Relaxed surfaces of W7N (I4/m)

Miller indices refer to the conventional cell with roughly a = 7.0 Å, c = 9.6 Å. A slab's termination, or an adsorbate's site, needn't be the most stable one. Unless it was free, the lattice is the bulk crystal's, which may come from another functional.

A (310) slab (10 N and 70 W atoms), relaxed in r2SCAN:
80
Lattice="9.9145 0 0 -4.9572 10.9646 0 0 0 23.6542" pbc="T T F"
W 0 2.214 7.41
W 4.957 4.327 7.434
N -1.573 6.577 7.365
N 1.573 6.577 7.365
W 0 10.844 7.423
W 1.7 0.023 7.467
W 8.214 0.023 7.467
W 3.572 6.586 7.458
W 6.343 6.586 7.458
W 4.957 8.881 7.463
W 3.443 2.121 7.636
W 6.471 2.121 7.636
W -1.65 4.507 7.572
W 1.65 4.507 7.572
W -1.723 8.674 7.577
W 1.723 8.674 7.577
W 0 0.005 9.586
W 3.347 0.051 9.616
W 6.568 0.051 9.616
W 1.462 2.2 9.63
N 3.534 2.196 9.631
N 6.38 2.196 9.631
W 8.453 2.2 9.63
W 3.321 4.333 9.587
W 6.593 4.333 9.587
W 0 4.436 9.638
W 4.957 6.547 9.644
W -1.651 6.573 9.624
W 1.651 6.573 9.624
W 0 8.761 9.597
W -3.344 8.782 9.662
W 3.344 8.782 9.662
W 3.328 2.203 11.706
W 6.586 2.203 11.706
W 4.957 0.01 11.841
W 0 2.166 11.812
W 4.957 4.413 11.842
W 0 6.569 11.813
W 3.326 6.674 11.824
W 6.588 6.674 11.824
N -3.515 8.772 11.827
W -1.478 8.772 11.827
W 1.478 8.772 11.827
N 3.515 8.772 11.827
W -3.326 10.87 11.83
W 3.326 10.87 11.83
W -1.629 4.376 11.948
W 1.629 4.376 11.948
W 0 0.031 14.011
W 3.306 0.006 14.03
W 6.608 0.006 14.03
W 4.957 2.143 14.016
N -1.423 4.382 14.023
N 1.423 4.382 14.023
W 3.495 4.379 14.024
W 6.419 4.379 14.024
W -1.61 6.528 14.038
W 1.61 6.528 14.038
W -3.344 8.761 13.992
W 3.344 8.761 13.992
W 1.636 2.246 14.068
W 8.278 2.246 14.068
W 4.957 6.574 14.068
W 0 8.782 14.057
W -1.514 4.458 16.018
W 1.514 4.458 16.018
W 3.307 2.071 16.082
W 6.607 2.071 16.082
W -1.723 8.869 16.077
W 1.723 8.869 16.077
W 0 2.252 16.22
W 4.957 4.365 16.244
W 3.257 6.556 16.187
W 6.657 6.556 16.187
W 0 6.699 16.231
W 4.957 8.663 16.191
W -3.572 10.957 16.196
W 3.572 10.957 16.196
N 3.384 0.002 16.29
N 6.53 0.002 16.29

A (101) slab (4 N and 28 W atoms), relaxed in r2SCAN:
32
Lattice="6.9346 0 0 3.4673 6.0495 0 0 0 25.341" pbc="T T F"
W 5.512 3.854 7.685
N 3.467 3.28 7.817
W 7.648 5.62 7.894
W 6.31 1.382 8.209
W 8.45 3.131 8.492
W 3.448 4.967 8.964
W 2.117 0.466 9.205
W 4.134 2.259 9.6
W 6.241 4.002 10.135
W 8.286 5.751 10.353
W 6.934 1.319 10.657
W 2.005 3.189 11.179
W 4.101 4.941 11.528
W 2.782 0.603 11.938
N 6.94 2.949 11.89
W 4.936 2.413 12.288
W 8.933 5.886 13.053
W 7.62 1.647 13.403
N 6.929 5.35 13.451
W 2.834 3.359 13.813
W 4.93 5.111 14.162
W 3.468 0.931 14.684
W 5.583 2.549 14.988
W 7.628 4.298 15.206
W 9.735 6.041 15.741
W 1.351 1.784 16.136
W 3.487 3.332 16.377
W 5.42 5.168 16.849
W 4.092 0.868 17.132
W 6.221 2.679 17.447
N 3.468 5.02 17.524
W 8.357 4.445 17.656

A (123) slab (10 N and 70 W atoms), relaxed in r2SCAN:
80
Lattice="6.9727 0 0 -3.4484 15.118 0 0 0 25.7618" pbc="T T F"
N -0.822 14.115 7.346
W 2.414 8.477 8.158
W 1.72 0.406 8.367
W 6.145 1.468 8.381
W 1.028 3.472 8.417
W 5.421 4.483 8.42
W 4.759 7.407 8.438
W 4.124 10.417 8.439
W -1.003 12.45 8.377
W 3.515 2.427 8.488
W 2.869 5.428 8.483
W 1.527 11.474 8.496
W 0.888 14.494 8.468
W 0.357 6.488 8.597
W -0.33 9.399 8.585
N 2.401 13.252 9.177
N 1.014 8.181 9.6
W 5.842 2.927 10.449
W 3.628 12.01 10.524
W 2.957 14.941 10.523
W 1.275 1.875 10.598
W 0.629 4.894 10.648
W 2.397 6.972 10.625
W 4.382 8.902 10.623
W 1.749 9.9 10.577
W -0.802 10.928 10.629
W -1.478 14.001 10.584
W 3.836 0.927 10.672
W 3.18 3.862 10.692
W 5.068 5.983 10.673
W 0.991 12.939 10.717
N -1.113 7.691 11.633
N 4.425 2.608 11.9
W -1.117 12.471 12.736
W 5.872 1.398 12.836
W -0.573 9.343 12.834
W 1.547 0.42 12.875
W 0.873 3.322 12.925
W 5.197 4.299 12.887
W 2.658 5.387 12.896
W 0.093 6.432 12.864
W 1.985 8.43 12.905
W 3.869 10.495 12.928
W 1.312 11.407 12.857
W 3.204 13.406 12.897
W 0.639 14.45 12.866
W 4.414 7.366 13.026
N 2.32 2.112 13.862
N -2.563 12.146 14.129
W 2.306 6.899 15.045
W 3.564 0.857 15.07
W 2.909 3.793 15.09
W 4.099 8.91 15.133
W -1.085 10.935 15.138
W 0.899 12.865 15.137
W -1.772 13.854 15.089
W 2.668 14.943 15.114
W 5.469 2.844 15.164
W 0.339 4.896 15.239
W 4.775 5.836 15.178
W -0.331 7.828 15.237
W 1.547 9.938 15.185
W 0.903 1.793 15.312
N 2.282 11.656 16.162
N 0.896 6.586 16.584
W 3.627 10.438 17.177
W 2.939 13.349 17.165
W 1.324 0.236 17.342
W 5.717 1.247 17.345
W 3.229 2.293 17.273
W 2.409 5.344 17.294
W 1.77 8.363 17.266
W -0.828 9.42 17.323
W -1.462 12.43 17.324
W 0.427 14.409 17.279
W 0.599 3.251 17.381
W 5.024 4.313 17.395
W 4.299 7.388 17.385
W 0.882 11.36 17.604
N 4.119 5.722 18.415

A (103) slab (8 N and 56 W atoms), relaxed in r2SCAN:
64
Lattice="6.9346 0 0 3.4673 11.5228 0 0 0 26.3634" pbc="T T F"
W 7.07 1.221 7.475
W 6.392 3.971 7.944
W 2.94 7.898 8.093
W 2.807 0.144 8.177
N 3.435 5.87 8.305
W 2.106 2.685 8.472
N 6.921 9.788 8.502
W 8.866 10.399 8.532
W 5.496 6.428 8.565
W 4.841 1.547 8.969
W 8.382 5.391 8.986
W 5.009 9.211 9.061
W 7.592 8.027 9.497
W 4.121 4.132 9.589
W 0.675 0.236 9.666
W 6.958 2.783 10.019
W 3.458 6.747 10.299
W 2.813 1.538 10.821
W 9.725 9.328 10.774
W 6.255 5.404 10.864
W 5.475 0.341 11.407
W 2.011 4.18 11.411
W 5.575 8.016 11.363
N 6.938 11.171 11.528
N 6.936 3.618 11.886
W 8.294 6.813 11.941
W 4.936 2.975 12.03
W 4.924 10.642 12.013
W 7.603 9.431 12.506
W 0.666 1.754 12.596
W 4.127 5.509 12.586
W 3.461 8.035 12.98
W 3.474 0.496 13.384
W 2.808 3.022 13.777
W 6.268 6.777 13.767
W 9.734 10.622 13.857
W 1.998 5.556 14.334
W 5.575 1.717 14.422
W 5.478 9.412 14.35
N 6.933 4.913 14.477
N 3.464 8.883 14.835
W 1.36 0.515 15
W 4.923 4.35 14.953
W 8.394 8.189 14.956
W 7.614 3.127 15.5
W 4.122 6.992 15.542
W 7.612 10.726 15.589
W 3.476 1.784 16.064
W 6.911 5.748 16.345
W 6.26 8.295 16.697
W 2.814 4.399 16.775
W 6.277 0.504 16.866
W 5.393 10.843 17.302
W 5.488 3.139 17.377
W 9.029 6.984 17.394
W 1.439 2.103 17.798
W 8.471 9.654 17.831
W 4.829 5.846 17.891
N 3.481 10.265 17.862
N 3.5 2.661 18.059
W 4.128 8.386 18.186
W 3.995 0.633 18.27
W 7.477 4.56 18.42
W 6.799 7.309 18.889

A (112) slab (6 N and 42 W atoms), relaxed in r2SCAN:
48
Lattice="6.9727 0 0 0 9.807 0 0 0 25.046" pbc="T T F"
W 2.865 6.705 7.746
W 5.397 5.885 7.812
N 2.67 0.43 7.891
W 1.046 4.872 7.982
W 3.539 3.909 8.317
W 6.139 2.978 8.359
W 1.692 1.959 8.599
W 4.376 1.022 8.904
W 2.445 8.862 9.281
W 4.992 7.871 9.567
W 0.637 6.86 9.679
N 5.833 9.773 9.928
W 5.825 4.905 10.049
W 3.145 5.841 10.121
W 1.252 3.912 10.408
W 6.395 1.903 10.839
W 3.843 3.003 10.757
W 1.96 1.024 11.113
W 4.426 0.001 11.48
W 0.079 8.876 11.485
N 4.438 4.898 11.555
W 2.622 7.875 11.818
W 5.212 6.808 12.049
W 0.858 5.867 12.298
W 5.887 3.94 12.748
W 1.533 2.999 12.997
W 4.122 1.932 13.228
N 2.306 4.909 13.491
W 6.666 0.931 13.561
W 2.319 9.806 13.566
W 4.785 8.783 13.933
W 0.35 7.905 14.207
W 2.901 6.804 14.289
W 5.493 5.895 14.638
W 3.6 3.966 14.925
W 0.92 4.902 14.997
N 0.912 0.034 15.118
W 6.108 2.947 15.367
W 1.753 1.936 15.479
W 4.299 0.945 15.765
W 2.369 8.785 16.142
W 5.053 7.848 16.447
W 3.205 5.898 16.729
W 0.606 6.829 16.687
W 5.699 4.935 17.064
W 1.348 3.922 17.234
N 4.075 9.377 17.155
W 3.88 3.102 17.3

A (001) slab (6 N and 42 W atoms), relaxed in r2SCAN:
48
Lattice="6.9346 0 0 0 6.9346 0 0 0 27.9178" pbc="T T F"
N 0 0 7.154
W 3.467 3.467 7.538
W 1.927 0.544 7.568
W 6.391 1.927 7.568
W 0.544 5.008 7.568
W 5.008 6.391 7.568
W 4.148 1.39 8.974
W 1.39 2.787 8.974
W 5.544 4.148 8.974
W 2.787 5.544 8.974
N 0 0 10.452
W 3.467 3.467 10.487
W 2.016 0.651 10.644
W 6.283 2.016 10.644
W 0.651 4.919 10.644
W 4.919 6.283 10.644
W 4.137 1.455 12.321
W 1.455 2.797 12.321
W 5.479 4.137 12.321
W 2.797 5.479 12.321
W 0 0 12.484
N 3.467 3.467 12.526
W 2.106 0.666 13.959
W 6.269 2.106 13.959
W 0.666 4.829 13.959
W 4.829 6.269 13.959
W 0 0 15.434
N 3.467 3.467 15.392
W 4.137 1.455 15.597
W 1.455 2.797 15.597
W 5.479 4.137 15.597
W 2.797 5.479 15.597
W 2.016 0.651 17.274
W 6.283 2.016 17.274
W 0.651 4.919 17.274
W 4.919 6.283 17.274
W 3.467 3.467 17.431
N 0 0 17.466
W 4.148 1.39 18.944
W 1.39 2.787 18.944
W 5.544 4.148 18.944
W 2.787 5.544 18.944
W 1.927 0.544 20.35
W 6.391 1.927 20.35
W 0.544 5.008 20.35
W 5.008 6.391 20.35
W 3.467 3.467 20.38
N 0 0 20.764

A (114) slab (10 N and 70 W atoms), relaxed in r2SCAN with the first 28 atoms held:
80
Lattice="9.807 0 0 4.9035 10.9887 0 0 0 25.5719" pbc="T T F"
W 1.9 0.753 10.865
W 5.915 4.084 11.01
N 4.904 7.36 10.972
W 9.807 7.377 11.005
W 13.766 10.89 11.296
W 2.941 3.235 11.439
W 6.803 6.602 11.566
W 10.752 9.904 11.794
W 3.959 5.75 11.996
W 7.907 9.053 12.225
W 6.866 1.43 12.351
W 10.752 4.764 12.495
W 3.892 0.582 12.78
W 4.904 8.277 12.786
N 9.807 8.294 12.819
W 7.907 3.912 12.925
W 11.707 7.366 13.077
W 4.904 3.001 13.217
N 9.807 2.984 13.184
W 5.915 10.696 13.222
W 8.862 6.514 13.508
W 12.748 9.848 13.651
W 1.9 2.225 13.778
W 5.848 5.528 14.006
W 8.862 1.373 14.208
W 3.004 4.676 14.437
W 6.866 8.043 14.563
W 5.848 0.388 14.707
W 5.738 7.732 7.73
W 8.707 3.593 7.886
N 4.865 5.918 8.089
W 12.863 6.878 8.14
W 6.779 10.254 8.112
W 9.798 5.934 8.312
W 6 2.532 8.359
W 13.656 9.364 8.469
N 4.948 0.735 8.572
W 9.728 0.882 8.596
W 3.03 1.701 8.634
W 6.709 5.173 8.721
W 10.787 8.394 8.826
W 3.986 4.301 9.097
W 7.867 7.615 9.182
W 11.693 10.964 9.424
W 10.763 3.287 9.591
W 8.838 10.117 9.815
W 7.929 2.488 10.108
W 11.753 5.798 10.157
W 5.856 9.149 10.268
N 9.834 1.582 10.466
W 4.899 1.624 10.551
W 8.791 4.997 10.572
W 12.825 8.306 10.726
N 4.905 3.922 15.034
W 9.801 3.895 15.031
W 3.898 7.175 15.008
W 7.886 10.547 15.147
W 6.791 2.983 15.307
W 10.816 6.314 15.462
W 4.894 9.654 15.456
N 9.789 9.685 15.503
W 3.969 2.112 15.701
W 7.878 5.472 15.904
W 11.658 8.8 15.91
W 0.93 1.18 16.2
W 8.794 8.065 16.318
W 7.897 0.341 16.6
W 1.902 3.691 16.78
W 5.892 7.041 16.893
W 8.83 2.95 17.27
W 3.227 6.089 17.321
W 9.811 10.554 17.337
W 6.793 9.658 17.362
N 4.826 10.593 17.423
W 6.035 1.905 17.521
W 3.886 8.708 17.593
W 9.936 5.23 17.672
W 3.034 1.118 17.823
W 6.652 4.377 17.851
N 5.027 5.545 17.91

A (316) slab (16 N and 112 W atoms), relaxed in r2SCAN:
128
Lattice="12.0331 0 0 3.9523 15.0118 0 0 0 25.6308" pbc="T T F"
N 11.562 0.509 7.394
W 13.86 14.298 7.656
W 2.979 0.222 7.782
W 7.896 1.024 7.809
W 0.939 2 7.812
W 3.545 12.238 7.772
W 8.847 12.996 7.906
W 5.37 10.252 7.996
N 5.415 3.774 8.602
W 13.381 11.307 8.627
N 6.648 8.944 8.757
W 5.636 0.355 8.913
W 3.791 2.535 8.891
W 8.805 3.455 8.937
W 1.85 4.343 8.902
W 6.35 12.467 8.86
W 4.493 14.418 8.94
W 10.6 1.49 8.974
W 6.771 5.288 8.985
W 3.094 9.44 8.991
W 8.081 10.408 9.013
W 11.511 13.416 9.021
W 5.146 7.565 9.062
W 10.124 8.645 9.126
N 11.37 7.132 9.776
W 11.623 3.681 10.044
W 6.484 2.64 10.116
W 9.716 5.807 10.102
W 2.728 6.719 10.094
W 7.768 7.777 10.074
W 7.366 14.578 10.08
W 8.384 0.614 10.188
W 4.543 4.784 10.179
W 12.839 8.671 10.156
W 4.125 11.628 10.248
W 14.203 13.608 10.218
W 1.455 1.608 10.288
W 11.056 10.808 10.295
N 12.635 12.207 10.285
W 9.135 12.657 10.306
W 9.369 2.832 11.284
W 12.445 5.949 11.277
W 2.315 3.916 11.381
N 5.345 10.313 11.404
W 11.161 0.871 11.481
W 4.181 1.848 11.502
W 7.425 4.907 11.507
W 5.583 6.928 11.484
W 3.734 8.965 11.484
W 8.731 9.954 11.54
W 13.782 10.952 11.473
W 10.556 7.998 11.581
W 6.799 11.844 11.57
W 5.05 13.956 11.595
W 10.114 14.853 11.566
N 2.577 0.442 11.717
W 3.329 6.067 12.572
W 5.114 4.107 12.748
W 10.17 5.095 12.693
N 11.333 13.542 12.705
W 8.856 0.04 12.838
W 7.086 2.205 12.793
W 12.139 3.094 12.751
W 8.313 7.144 12.77
W 13.448 8.104 12.818
W 6.446 9.153 12.813
N 8.561 3.715 12.926
W 11.581 10.112 12.861
W 9.724 12.162 12.938
W 14.779 13.15 12.883
W 7.755 14.163 12.88
W 4.531 11.189 13.058
N 1.331 1.803 13.914
W 2.81 3.301 14.036
W 11.76 0.397 14.129
W 4.78 1.374 14.15
W 9.78 2.404 14.065
W 13.095 5.412 14.061
W 11.163 7.303 14.091
W 4.127 8.292 14.146
W 9.338 9.259 14.05
W 14.311 10.329 14.147
W 12.469 12.35 14.123
W 6.112 6.304 14.158
N 2.516 6.944 14.227
W 5.545 13.341 14.25
W 10.525 14.425 14.347
W 7.449 11.308 14.354
W 2.453 0.637 15.343
W 10.759 4.6 15.325
N 7.259 5.05 15.346
W 8.838 6.448 15.336
W 7.558 1.631 15.443
W 5.691 3.649 15.413
W 3.735 5.629 15.383
W 7.055 8.585 15.475
W 5.133 10.537 15.536
W 10.178 11.45 15.528
W 3.317 12.473 15.452
W 13.41 14.617 15.515
W 12.528 2.679 15.551
W 12.126 9.48 15.557
W 8.271 13.576 15.587
N 8.524 10.124 15.855
W 9.77 8.612 16.505
W 8.383 3.841 16.61
W 11.812 6.849 16.617
W 4.767 7.817 16.64
W 2.715 9.692 16.569
W 13.123 11.969 16.646
W 5.341 0.755 16.657
W 10.306 1.89 16.718
W 3.367 2.839 16.691
W 6.01 12.914 16.729
W 11.089 13.802 16.694
W 4.07 14.722 16.74
W 1.511 4.79 16.771
N 13.246 8.313 16.874
W 6.513 5.95 17.004
N 14.478 13.483 17.029
W 2.491 7.005 17.634
W 11.047 4.26 17.725
W 2.97 0.245 17.819
W 8.046 1.221 17.822
W 0.929 2.023 17.849
W 4.316 5.018 17.859
W 6.034 2.959 17.975
N 4.38 1.736 18.237
